Relaxed structures from a DFT study of one In atom on free-standing monolayer h-BN with a single B vacancy whose 3 rim atoms are replaced by O

They can include metastable forms and reference structures, such as a clean host or a free molecule. Learned potentials proposed many of the starting structures, and made any amorphous part.

A slab (B35InN33O3, net moment 1 μB), relaxed in r2SCAN+rVV10:
72
Lattice="14.9964 0 0 -7.4982 12.9873 0 0 0 14" pbc="T T F"
O 6.16 12.216 5.625
N 4.989 10.097 5.746
B 6.219 10.845 5.723
N 3.74 12.261 5.745
B 5.003 12.952 5.723
B 4.999 0 5.816
B 7.496 0 5.79
N 4.984 1.441 5.815
N 7.496 1.443 5.79
N 10.007 1.44 5.77
N 12.535 1.419 5.772
B 3.722 2.15 5.828
B 11.269 2.149 5.774
B -1.229 2.177 5.837
B 6.24 2.163 5.802
B 8.751 2.162 5.781
N -1.253 3.615 5.805
N 1.247 3.614 5.834
N 3.739 3.598 5.816
N 6.244 3.606 5.797
N 8.747 3.606 5.782
N 11.252 3.597 5.78
B -0.002 4.337 5.817
B 2.498 4.33 5.817
B 4.992 4.324 5.803
B 7.495 4.328 5.788
B 9.998 4.324 5.78
B 12.492 4.331 5.784
N -2.503 5.772 5.779
N -0.003 5.776 5.799
N 2.498 5.772 5.8
N 4.997 5.771 5.792
N 7.495 5.774 5.783
N 9.994 5.771 5.778
B -1.254 6.494 5.787
B 1.248 6.495 5.796
B 3.748 6.493 5.792
B 6.247 6.499 5.783
B 8.743 6.498 5.781
B 11.243 6.492 5.778
N -3.752 7.935 5.779
N -1.253 7.936 5.784
N 1.247 7.936 5.786
N 3.746 7.935 5.781
N 6.25 7.947 5.772
N 8.74 7.947 5.781
B -2.502 8.656 5.786
B -0.003 8.658 5.785
B 2.496 8.656 5.779
B 4.995 8.657 5.771
B 7.494 8.686 5.775
B 9.996 8.655 5.784
N -4.995 10.096 5.804
N -2.499 10.098 5.797
N -0.003 10.1 5.785
N 2.493 10.098 5.768
N 7.495 10.147 5.773
B -6.228 10.836 5.836
B -3.744 10.818 5.816
B -1.25 10.823 5.794
B 1.246 10.822 5.778
B 3.74 10.818 5.752
N -3.746 12.261 5.833
N -1.252 12.266 5.798
N 1.246 12.266 5.779
B 2.496 12.985 5.769
N 2.457 1.42 5.855
B 1.222 2.178 5.895
B -5.002 12.958 5.893
O -0.007 1.543 5.957
O -6.167 12.211 5.954
In 0.106 0.065 8.375
